Relaxed surfaces of CrBiPbO4 (P42/m)

Miller indices refer to the conventional cell with roughly a = 8.6 Å, c = 6.0 Å. A slab's termination, or an adsorbate's site, needn't be the most stable one. Unless it was free, the lattice is the bulk crystal's, which may come from another functional.

A (101) slab (16 Bi, 16 Cr, 64 O and 16 Pb atoms), relaxed in r2SCAN:
112
Lattice="8.5039 0 0 -0.0012 10.4544 0 0 0 33.427" pbc="T T F"
O 5.287 5.609 7.263
O 6.829 0.146 7.546
O 7.457 8.027 7.522
Bi 7.128 2.16 7.622
Pb 3.614 7.482 7.646
O 5.094 2.642 7.823
Pb 2.897 1.027 8.169
Cr 8.316 9.579 8.198
Cr 4.295 4.297 8.318
Bi 6.873 6.305 8.438
O 0.763 0.863 8.67
O 1.615 8.631 8.695
O 2.81 3.098 8.937
O 3.076 5.813 8.912
O 5.321 7.42 9.454
O 7.293 2.24 9.722
O 5.26 4.716 9.882
Pb 5.479 9.632 9.914
O 7.709 9.663 9.998
Bi 1.391 4.155 10.063
Cr 0.049 0.961 10.553
Cr 4.153 6.175 10.597
Bi 1.295 8.209 10.701
Pb 5.562 2.755 10.981
O 3.321 7.883 11.198
O 1.068 2.501 11.338
O 1.422 10.197 11.324
O 2.8 4.961 11.38
O 5.56 9.175 12.109
O 7.474 1.125 12.264
O 7.026 3.811 12.272
O 5.125 6.27 12.342
Pb 2.999 0.76 12.505
Bi 7.207 5.839 12.614
Cr 4.228 7.964 13.001
Cr 8.496 2.699 13.054
Bi 7.013 9.843 13.428
O 0.728 4.457 13.634
Pb 2.936 4.569 13.552
O 3.174 9.435 13.823
O 1.416 1.56 13.851
O 2.893 6.769 13.883
O 5.656 0.414 14.615
O 5.33 8.24 14.645
O 7.053 5.604 14.66
Pb 5.546 2.604 14.94
O 7.759 2.731 14.9
Bi 1.474 7.792 14.982
Cr 8.5 4.489 15.489
Cr 4.256 9.721 15.468
Bi 1.298 1.337 15.902
Pb 5.451 6.44 15.944
O 3.384 0.985 16.118
O 1.021 6.095 16.196
O 1.462 3.369 16.263
O 2.883 8.536 16.304
O 5.621 2.226 17.123
O 7.482 4.667 17.231
O 7.041 7.393 17.164
O 5.119 9.777 17.309
Pb 3.053 4.322 17.483
Bi 7.205 9.425 17.525
Cr 0.003 6.272 17.938
Cr 4.247 1.041 17.959
Bi 7.03 2.969 18.445
O 0.744 8.031 18.527
Pb 2.958 8.157 18.487
O 3.174 2.522 18.783
O 1.451 5.157 18.767
O 2.847 10.348 18.812
O 5.61 3.993 19.544
O 5.329 1.327 19.604
O 7.087 9.201 19.576
O 7.775 6.304 19.793
Pb 5.568 6.193 19.874
Bi 1.491 0.919 19.998
Cr 4.275 2.797 20.426
Cr 0.008 8.063 20.373
Bi 1.296 4.923 20.813
Pb 5.504 10.002 20.922
O 3.378 4.492 21.085
O 1.477 6.951 21.155
O 1.029 9.637 21.163
O 2.943 1.586 21.318
O 5.704 5.801 22.047
O 7.081 0.564 22.103
O 7.435 8.261 22.089
O 5.183 2.879 22.229
Pb 2.942 8.006 22.446
Bi 7.208 2.553 22.726
Cr 4.351 4.587 22.83
Cr 8.454 9.801 22.874
O 0.794 1.099 23.429
Bi 7.112 6.607 23.364
Pb 3.024 1.129 23.513
O 3.243 6.045 23.545
O 1.21 8.521 23.705
O 3.183 3.342 23.973
O 5.428 4.948 24.515
O 5.694 7.663 24.49
O 6.888 2.13 24.732
O 7.741 9.898 24.757
Bi 1.63 4.457 24.989
Cr 4.208 6.465 25.11
Cr 0.187 1.183 25.229
Pb 5.607 9.735 25.257
O 3.41 8.12 25.604
Pb 4.889 3.28 25.78
Bi 1.375 8.602 25.806
O 1.676 0.162 25.88
O 1.046 2.734 25.905
O 3.217 5.152 26.164

A (110) slab (16 Bi, 16 Cr, 64 O and 16 Pb atoms), relaxed in r2SCAN:
112
Lattice="12.1599 0 0 -6.0795 12.0262 0 0 0 26.6143" pbc="T T F"
Bi 0.003 7.757 7.732
Bi 6.083 7.757 7.732
Pb -3.039 10.655 7.769
Pb 3.041 10.655 7.769
O -4.546 9.07 8.058
O -1.52 9.079 8.058
O 1.534 9.07 8.058
O 4.56 9.079 8.058
Pb -0.005 0.534 8.869
Pb 6.075 0.534 8.869
Bi 3.054 5.481 9.25
O 0.002 2.813 9.26
O 6.082 2.813 9.26
O 3.051 3.232 9.289
O 9.131 3.232 9.289
Bi 9.134 5.481 9.25
O 0.004 7.648 9.834
O 6.084 7.648 9.834
O -3.035 10.388 10.004
O 3.045 10.388 10.004
Cr -4.53 9.017 10.135
Cr -1.537 9.023 10.135
Cr 1.55 9.017 10.135
Cr 4.543 9.023 10.135
O -3.031 7.678 10.157
O 3.049 7.678 10.157
O 1.54 0.96 10.339
O 7.62 0.96 10.34
O 0.01 10.243 10.266
O 6.09 10.243 10.265
O 4.573 0.955 10.384
O 10.653 0.955 10.384
Cr 1.509 2.945 10.483
Cr 4.585 2.944 10.495
Cr 7.589 2.945 10.483
Cr 10.665 2.944 10.495
O -1.552 4.951 10.602
O 1.559 4.953 10.579
O 4.528 4.951 10.602
O 7.639 4.953 10.579
Bi 3.038 0.148 11.445
Bi 9.118 0.148 11.445
Pb 0.012 6.085 11.584
Pb 6.092 6.085 11.584
O 3.043 2.561 11.852
O 9.123 2.561 11.852
O 0.009 3.06 11.917
O 6.089 3.06 11.917
O -1.508 8.985 12.078
O 1.509 8.958 12.079
O 4.572 8.985 12.077
O 7.589 8.957 12.079
Bi 0.01 10.123 12.918
Bi 6.09 10.123 12.919
Pb -3.028 7.849 13.242
Pb 3.052 7.849 13.242
Pb 3.028 4.18 13.372
Pb 9.108 4.18 13.372
Bi -0.01 1.905 13.696
Bi 6.07 1.905 13.696
O 1.508 3.044 14.537
O 7.588 3.043 14.537
O -1.509 3.071 14.535
O 4.571 3.071 14.535
O -0.01 8.969 14.697
O 6.07 8.969 14.697
O -3.043 9.467 14.762
O 3.037 9.467 14.762
Pb -0.012 5.944 15.03
Pb 6.068 5.944 15.03
Bi -3.039 11.881 15.169
Bi 3.042 11.88 15.17
O -1.559 7.076 16.035
O 1.552 7.077 16.012
O 4.521 7.076 16.035
O 7.631 7.077 16.012
Cr -4.586 9.084 16.119
Cr -1.509 9.084 16.131
Cr 1.494 9.084 16.119
Cr 4.571 9.084 16.131
O -4.574 11.074 16.23
O 1.506 11.074 16.23
O -0.01 1.785 16.349
O 6.07 1.785 16.349
O -1.54 11.069 16.275
O 4.54 11.069 16.275
Cr 1.537 3.005 16.479
Cr 4.53 3.011 16.479
Cr 7.617 3.005 16.479
Cr 10.61 3.011 16.479
O 3.031 4.351 16.457
O 9.111 4.351 16.457
O 3.035 1.64 16.61
O 9.115 1.64 16.61
O -0.004 4.38 16.78
O 6.076 4.38 16.78
O -3.051 8.796 17.325
O 3.029 8.796 17.325
Bi -3.054 6.547 17.364
Bi 3.025 6.548 17.364
O -0.002 9.216 17.355
O 6.078 9.215 17.355
Pb 0.005 11.494 17.745
Pb 6.085 11.494 17.745
O 1.52 2.949 18.557
O 7.6 2.949 18.557
O 4.546 2.959 18.556
O 10.626 2.959 18.556
Pb 3.038 1.373 18.845
Pb 9.118 1.373 18.845
Bi -0.003 4.271 18.882
Bi 6.077 4.271 18.882

A (111) slab (24 Bi, 24 Cr, 96 O and 24 Pb atoms), relaxed in r2SCAN:
168
Lattice="10.4544 0 0 -3.3807 19.6751 0 0 0 27.1961" pbc="T T F"
O 2.38 6.845 7.2
Pb 2.407 9.009 7.157
O 5.918 16.683 7.2
Pb 5.944 18.847 7.157
Pb 2.881 0.769 7.622
Pb 6.418 10.607 7.622
O 4.625 8.918 8.088
O -2.292 18.756 8.088
O 4.827 2.161 8.26
O 0.341 8.877 8.298
O 7.976 9.177 8.348
O 8.364 11.999 8.26
O 3.878 18.715 8.298
O 1.059 19.015 8.348
O 7.709 1.569 8.448
Bi -0.757 7.137 8.431
O 0.792 11.407 8.447
Bi 2.78 16.974 8.431
Cr 6.089 0.653 8.515
Cr 2.398 5.621 8.521
Cr -0.829 10.491 8.515
Cr 5.935 15.458 8.521
Bi 5.531 7.168 8.702
Bi -1.387 17.005 8.702
O -0.231 3.168 9.095
O 3.306 13.006 9.095
O 2.402 3.77 9.243
O 5.939 13.608 9.242
Bi 8.215 3.375 9.364
O 0.8 5.964 9.417
Bi 1.297 13.213 9.364
O 4.337 15.801 9.417
O 3.869 6.175 9.568
O 7.406 16.013 9.568
O 2.897 0.955 9.998
O 6.434 10.793 9.998
Bi 4.047 2.767 10.087
Bi 7.584 12.605 10.087
O 5.634 0.644 10.344
O 8.911 7.595 10.289
O -1.284 10.482 10.344
O 1.994 17.433 10.289
Cr 0.758 4.187 10.407
Cr 7.715 9.166 10.359
Cr 4.295 14.025 10.407
Cr 0.797 19.003 10.359
Pb 0.631 0.773 10.52
O 6.099 7.998 10.502
Pb 4.168 10.61 10.52
O -0.819 17.835 10.502
O 8.199 2.361 11.209
O 1.282 12.198 11.208
O 9.519 4.616 11.34
O 2.601 14.454 11.34
Pb 7.637 0.238 11.387
Pb 0.719 10.076 11.387
Pb 2.876 7.121 11.483
Pb 6.412 16.958 11.483
O 0.781 2.67 11.674
O 4.318 12.507 11.674
O 1.937 5.13 11.824
O 5.474 14.968 11.824
Pb -0.997 6.629 12.228
Pb 2.54 16.467 12.228
O 7.665 9.064 12.354
O 4.785 9.485 12.426
O 0.748 18.902 12.354
O -2.133 19.322 12.426
Cr 6.028 7.923 12.531
Cr -0.889 17.761 12.531
Cr 9.464 3.058 12.563
Cr 2.546 12.895 12.563
O 7.295 6.372 12.75
O 4.59 6.537 12.713
O 0.377 16.21 12.75
O -2.327 16.375 12.713
Bi 6.26 4.572 12.901
Bi -0.658 14.41 12.901
O 6.607 0.815 13.261
O -0.311 10.653 13.26
O 9.3 1.214 13.422
O 2.382 11.052 13.422
Bi 2.172 3.922 13.492
Bi 5.708 13.76 13.491
Bi 4.596 0.833 13.705
Bi 8.132 10.671 13.705
O 7.922 3.541 13.774
O 1.004 13.379 13.774
O 0.161 3.94 13.936
O 3.697 13.778 13.936
Bi 0.507 0.183 14.295
Bi 4.044 10.02 14.295
O 3.009 8.221 14.446
O 6.546 18.058 14.446
O 5.714 8.056 14.484
O -1.204 17.893 14.484
Cr 7.758 1.698 14.633
Cr 0.84 11.535 14.633
Cr 4.275 6.67 14.665
Cr -2.642 16.507 14.665
O 5.519 5.108 14.77
O 2.639 5.529 14.843
O -1.398 14.946 14.77
O 6.176 15.366 14.842
Pb 0.847 7.964 14.968
Pb 4.383 17.801 14.968
O 8.367 9.462 15.372
O 1.45 19.3 15.372
O 5.986 2.086 15.522
O -0.931 11.923 15.522
Pb 7.428 7.472 15.713
Pb 0.511 17.31 15.713
Pb 9.585 4.517 15.809
Pb 2.667 14.355 15.809
O 7.703 0.139 15.856
O 0.785 9.977 15.856
O 9.022 2.395 15.988
O 2.105 12.232 15.988
Pb 6.136 3.983 16.677
O 4.205 6.595 16.694
Pb -0.782 13.82 16.677
O -2.713 16.433 16.694
Cr 6.009 0.568 16.789
Cr 2.589 5.427 16.838
Cr -0.908 10.406 16.789
Cr 6.126 15.265 16.837
O 1.134 4.111 16.852
O 1.393 6.998 16.907
O 4.67 13.949 16.852
O 4.93 16.835 16.907
Bi 2.72 1.988 17.109
Bi 6.257 11.826 17.109
O 3.87 3.8 17.198
O 7.407 13.638 17.198
O 6.435 8.417 17.629
O -0.483 18.255 17.629
Bi 9.007 1.38 17.832
O -0.95 8.629 17.779
Bi 2.089 11.218 17.832
O 2.586 18.467 17.779
O 4.365 0.985 17.954
O 7.902 10.823 17.954
O 6.998 1.587 18.101
O 0.081 11.425 18.101
Bi 4.773 7.425 18.494
Bi -2.144 17.263 18.494
O 9.512 3.186 18.749
Cr 0.678 4.102 18.681
Cr 7.906 8.972 18.675
O 2.595 13.024 18.748
Cr 4.215 13.94 18.681
Cr 0.988 18.81 18.675
O 2.328 5.416 18.849
Bi 0.606 7.456 18.765
O 5.864 15.253 18.848
Bi 4.143 17.294 18.765
O 1.94 2.594 18.936
O -0.492 5.716 18.898
O 5.477 12.432 18.936
O 3.045 15.553 18.899
O 5.679 5.675 19.108
O -1.239 15.512 19.108
Pb 3.886 3.986 19.574
Pb 7.423 13.824 19.574
Pb 7.897 5.584 20.039
O 7.924 7.748 19.996
Pb 0.979 15.421 20.04
O 1.006 17.585 19.996

A (100) slab (16 Bi, 16 Cr, 64 O and 16 Pb atoms), relaxed in r2SCAN with the first 64 atoms held:
112
Lattice="10.4544 0 0 -3.3826 9.8921 0 0 0 33.0494" pbc="T T F"
Bi 9.267 0.85 11.567
Bi 2.348 5.796 11.567
O 7.244 0.448 11.72
Bi 2.822 1.72 11.734
O 8.992 2.894 11.719
O 0.325 5.394 11.72
Bi 6.358 6.666 11.734
O 2.074 7.84 11.719
O 2.072 0.408 13.145
O 3.821 2.854 13.145
O 5.608 5.354 13.145
O 7.357 7.8 13.145
Pb 6.013 3.176 13.226
Pb -0.906 8.122 13.226
Pb -0.633 4.19 13.315
Pb 2.903 9.136 13.315
O 1.167 2.903 13.455
O 4.703 7.85 13.455
O 9.621 0.596 13.65
O 2.703 5.542 13.65
Cr 0.888 1.24 14.525
Cr 2.651 3.705 14.524
Cr 4.424 6.186 14.525
Cr 6.187 8.651 14.524
O 4.372 4.349 15.399
O -2.547 9.295 15.399
O 2.372 2.042 15.594
O 5.908 6.988 15.594
Pb 4.172 0.755 15.734
Pb 7.708 5.701 15.734
Pb 7.981 1.769 15.823
Pb 1.062 6.715 15.823
O -0.282 2.091 15.904
O 1.467 4.537 15.904
O 3.254 7.037 15.904
O 5.003 9.483 15.904
O 5.001 2.052 17.33
Bi 0.716 3.226 17.316
O 6.749 4.497 17.329
O -1.918 6.998 17.33
Bi 4.252 8.172 17.316
O -0.169 9.443 17.329
Bi 4.727 4.096 17.482
Bi -2.192 9.042 17.482
O -0.978 4.437 17.751
O 2.558 9.383 17.751
O 7.867 1.85 18.036
O 0.949 6.796 18.036
Cr 6.116 1.24 18.777
Cr 7.878 3.705 18.776
Cr -0.803 6.186 18.777
Cr 0.96 8.651 18.776
O 6.127 3.095 19.517
O -0.792 8.041 19.517
O 4.518 0.508 19.802
O 8.054 5.454 19.802
Bi 9.268 0.849 20.071
Bi 2.349 5.795 20.071
O 7.245 0.448 20.224
Bi 2.823 1.719 20.237
O 8.993 2.894 20.223
O 0.326 5.394 20.224
Bi 6.359 6.665 20.237
O 2.075 7.84 20.223
Pb 5.182 0.034 7.457
Pb 8.717 4.98 7.457
O 6.925 4.42 8.649
O 0.007 9.366 8.649
O 5.13 1.91 8.65
O -1.789 6.856 8.65
Bi 5.036 3.875 9.174
Bi -1.883 8.821 9.174
O -0.869 4.359 9.321
O 2.667 9.305 9.321
O 7.914 1.817 9.602
O 0.995 6.763 9.602
Cr 6.227 1.146 10.221
Cr 8.003 3.63 10.22
Cr -0.692 6.092 10.221
Cr 1.085 8.576 10.22
O 6.035 3.16 10.911
O -0.883 8.106 10.91
O 4.505 0.516 11.254
O 8.041 5.463 11.254
O 2 0.362 21.521
O 3.845 2.924 21.53
O 5.537 5.308 21.521
O 7.38 7.871 21.529
Pb 5.996 3.191 21.846
Pb -0.623 4.183 21.821
Pb -0.923 8.137 21.846
Pb 2.913 9.129 21.821
O 1.177 2.898 21.988
O 4.713 7.843 21.989
O 9.54 0.653 22.261
O 2.622 5.599 22.261
Cr 0.994 1.109 22.997
Cr 2.811 3.645 22.999
Cr 4.53 6.055 22.997
Cr 6.347 8.591 22.999
O 4.457 4.29 23.7
O -2.462 9.236 23.7
O 2.639 1.849 23.944
O 6.175 6.796 23.945
Pb 8.372 1.486 24.102
Pb 1.454 6.431 24.102
O -0.014 1.94 24.601
O 1.705 4.331 24.608
O 3.522 6.885 24.601
O 5.24 9.277 24.608
Bi 1.672 2.538 25.613
Bi 5.208 7.485 25.613
